NaScRuH6 (F-43m)

NaScRuH6 was derived from KYRuH6 (F-43m; itself a constructed crystal) by replacing K by Na, then replacing Y by Sc.

How was it computed?
Our DFT code relaxed the cell in r2SCAN, with our DFT code's soft PAW datasets, plane waves to 500 eV, Gaussian smearing of 0.02 eV. That geometry also served for G0W0@r2SCAN (VASP). A copy was also relaxed with PBEsol (VASP).

Computing times, on virtual CPUs of a shared AMD EPYC server
Method | k-points | One run
r2SCAN (our DFT code) | 7×7×7 | 18 s on 1 CPU
PBEsol (VASP) | 7×7×7 | not given
r2SCAN+SOC (our DFT code) | 7×7×7 | 20 s on 1 CPU
TM (VASP) | 7×7×7 | not given
HSE06 (our DFT code) | 3×3×3 | 17 s on 1 CPU
DD-RSH-CAM+SOC (our DFT code) | 4×4×4 | 2.2 min on 2 CPUs
G0W0@r2SCAN (VASP) | 4×4×4 | not given
evGW0@r2SCAN (VASP) | 4×4×4 | not given
RPA@r2SCAN (VASP) | n/a | not given
PBEsol+DMFT (w2dynamics) | 16×16×16 | not given
One run is the wall time to compute the 9-atom cell from scratch, at fixed geometry with those k-points, plus any analysis of its bands, orbitals and charges, which differs between methods. One run of DD-RSH-CAM+SOC (our DFT code) leaves out the run for its permittivity. Semilocal runs correct the energies, forces and stresses of HSE06 (our DFT code) for a coarse k-mesh, and a single run's time leaves them out. The RPA's time for a cell covers about twenty starts of its program, on the primitive cell and several k-meshes, which count as one run. DMFT's k-points and times are for primitive cells, which can have fewer atoms, and one run covers its bands and all the iterations of its loop.

The G0W0@r2SCAN gap is rough, as its basis and k-mesh aren't fully converged.

Where are the atoms?
The crystal is cubic (F-43m). Its primitive cell in POSCAR format:
NaScRuH6
1.0
-4.7598 0 0
-2.3799 -4.1221 0
-2.3799 -1.374 3.8863
H Na Sc Ru
6 1 1 1
Direct
0.0006 0.4994 0.4994
0.0006 0.0006 0.4994
0.4994 0.0006 0.0006
0.4994 0.4994 0.0006
0.4994 0.0006 0.4994
0.0006 0.4994 0.0006
0 0 0
0.5 0.5 0.5
0.75 0.75 0.75

What is known of its stability?
At 0 K, r2SCAN finds no imaginary vibration at the zone centre. The RPA's numerical error is about 5 meV per atom in a crystal with a clear gap and 15 in one without, or at times three times that, so it doesn't resolve smaller differences. In RPA@r2SCAN (VASP), at the r2SCAN geometry, this crystal's formation energy from the elements is −0.409 eV/atom.

What does the calculation predict?
Band gap (eV): r2SCAN gives 2.85, G0W0@r2SCAN gives 3.77, PBEsol gives 2.44
Formation energy (eV/atom): r2SCAN gives −0.501, PBEsol gives −0.470
Volume per atom (Å³): r2SCAN gives 8.47, PBEsol gives 8.29
Mean static permittivity: r2SCAN gives 18.0, PBEsol gives 17.3

In r2SCAN the gap is indirect; the valence edge is mainly Ru d; the conduction edge is mainly Ru d and Sc d. The self-consistent evGW0@r2SCAN in the program VASP gives a band gap of 3.98 eV. Dynamical mean-field theory (PBEsol+DMFT in w2dynamics; U = 4.7 eV and J = 0.62 eV on Ru d) describes the paramagnet at 600 K. Such results depend on U and J, and a gap is typically 0.6 eV off. The paramagnet is an insulator, whose states are 81% Ru d just below the gap and 28% just above. It has a gap of about 2.6 eV and no large unscreened d moment.